Relaxed crystal structures

PbIn2O5 (Cmcm), relaxed in r2SCAN+rVV10:
{"group": "Cmcm", "cell": {"a": 4.079, "b": 10.852, "c": 10.738}, "sites": [["Pb", "4c", 0, 0.1831, 0.25], ["In", "8f", 0, 0.1391, 0.5645], ["O", "4c", 0, 0.7631, 0.25], ["O", "8f", 0, 0.0476, 0.1121], ["O", "8f", 0, 0.3006, 0.0769]]}

Pb2TeO5 (C2/c), relaxed in r2SCAN+rVV10:
{"group": "C2/c", "cell": {"a": 13.001, "b": 5.723, "c": 7.526, "beta": 123.7}, "sites": [["Pb", "8f", 0.1602, 0.4934, 0.0001], ["Te", "4a", 0, 0, 0], ["O", "4e", 0, 0.1271, 0.25], ["O", "8f", 0.0557, 0.2981, 0.6293], ["O", "8f", 0.1659, 0.11, 0.129]]}

RbNaPbO3 (Cmcm), relaxed in r2SCAN+rVV10:
{"group": "Cmcm", "cell": {"a": 6.024, "b": 11.643, "c": 5.942}, "sites": [["Rb", "4c", 0, 0.7363, 0.25], ["Na", "4c", 0, 0.4262, 0.25], ["Pb", "4c", 0, 0.061, 0.25], ["O", "4c", 0, 0.2353, 0.25], ["O", "8e", 0.2351, 0, 0]]}

RbLiPbO3 (P21/m), relaxed in r2SCAN+rVV10:
{"group": "P2_1/m", "cell": {"a": 7.519, "b": 3.429, "c": 7.748, "beta": 109.66}, "sites": [["Rb", "2e", 0.2166, 0.25, 0.2585], ["Li", "2e", 0.0778, 0.25, 0.5925], ["Pb", "2e", 0.6819, 0.25, 0.1534], ["O", "2e", 0.1389, 0.25, 0.8606], ["O", "2e", 0.5264, 0.25, 0.857], ["O", "2e", 0.819, 0.25, 0.4392]]}

RbLiPbO3 (Cmcm), relaxed in r2SCAN+rVV10:
{"group": "Cmcm", "cell": {"a": 5.804, "b": 10.943, "c": 5.829}, "sites": [["Rb", "4c", 0, 0.7329, 0.25], ["Li", "4c", 0, 0.4273, 0.25], ["Pb", "4c", 0, 0.0659, 0.25], ["O", "4c", 0, 0.2514, 0.25], ["O", "8e", 0.2483, 0, 0]]}

RbNaPbO3 (P21/m), relaxed in r2SCAN+rVV10:
{"group": "P2_1/m", "cell": {"a": 8.266, "b": 3.402, "c": 7.001, "beta": 88.36}, "sites": [["Rb", "2e", 0.3183, 0.25, 0.4414], ["Na", "2e", 0.0152, 0.25, 0.8088], ["Pb", "2e", 0.6753, 0.25, 0.0578], ["O", "2e", 0.1872, 0.25, 1.0797], ["O", "2e", 0.4949, 0.25, 0.8314], ["O", "2e", 0.8157, 0.25, 0.2965]]}

RbLiPbO3 (P21/m), relaxed in r2SCAN+rVV10:
{"group": "P2_1/m", "cell": {"a": 7.817, "b": 3.32, "c": 7.088, "beta": 88.97}, "sites": [["Rb", "2e", 0.2755, 0.25, 0.4346], ["Li", "2e", 0.0337, 0.25, 0.8291], ["Pb", "2e", 0.6813, 0.25, 0.0674], ["O", "2e", 0.1736, 0.25, 1.063], ["O", "2e", 0.4969, 0.25, 0.8269], ["O", "2e", 0.8528, 0.25, 0.2887]]}

RbNaPbO3 (C2/c), relaxed in HSEsol:
{"group": "C2/c", "cell": {"a": 5.968, "b": 11.708, "c": 5.849, "beta": 99.91}, "sites": [["Rb", "4e", 0, 0.2421, 0.25], ["Na", "4e", 0, 0.9261, 0.25], ["Pb", "4e", 0, 0.5621, 0.25], ["O", "4e", 0, 0.7329, 0.25], ["O", "8f", 0.2257, 0.4674, 0.4941]]}

RbNaPbO3 (Cmcm), relaxed in HSEsol:
{"group": "Cmcm", "cell": {"a": 6.003, "b": 11.691, "c": 5.88}, "sites": [["Rb", "4c", 0, 0.7377, 0.25], ["Na", "4c", 0, 0.4253, 0.25], ["Pb", "4c", 0, 0.0607, 0.25], ["O", "4c", 0, 0.2324, 0.25], ["O", "8e", 0.2305, 0, 0]]}
